Relaxed surfaces of InAs (F-43m)

Miller indices refer to the conventional cell with roughly a = 6.0 Å. A slab's termination, or an adsorbate's site, needn't be the most stable one. Unless it was free, the lattice is the bulk crystal's, which may come from another functional.

A (110) slab with O added as an adsorbate (As8In8O), relaxed in r2SCAN+rVV10 with the first 8 atoms held:
17
Lattice="4.301 6.0825 0 -4.301 6.0825 0 0 0 20.7915" pbc="T T F"
As -2.15 7.627 5.635
As 2.15 7.627 5.635
In 0 0.283 6.426
In 0 6.366 6.426
In -2.15 8.966 7.917
In 2.15 8.966 7.917
As 0 4.412 8.151
As 0 10.495 8.151
As 2.115 7.323 10.038
As -2.055 7.523 10.177
In -0.033 5.779 10.447
In -4.206 6.001 10.358
In 2.356 3.464 11.85
In 1.831 9.088 11.857
As 0.175 10.821 12.688
O -0.71 3.06 12.89
As 0.219 4.574 12.864
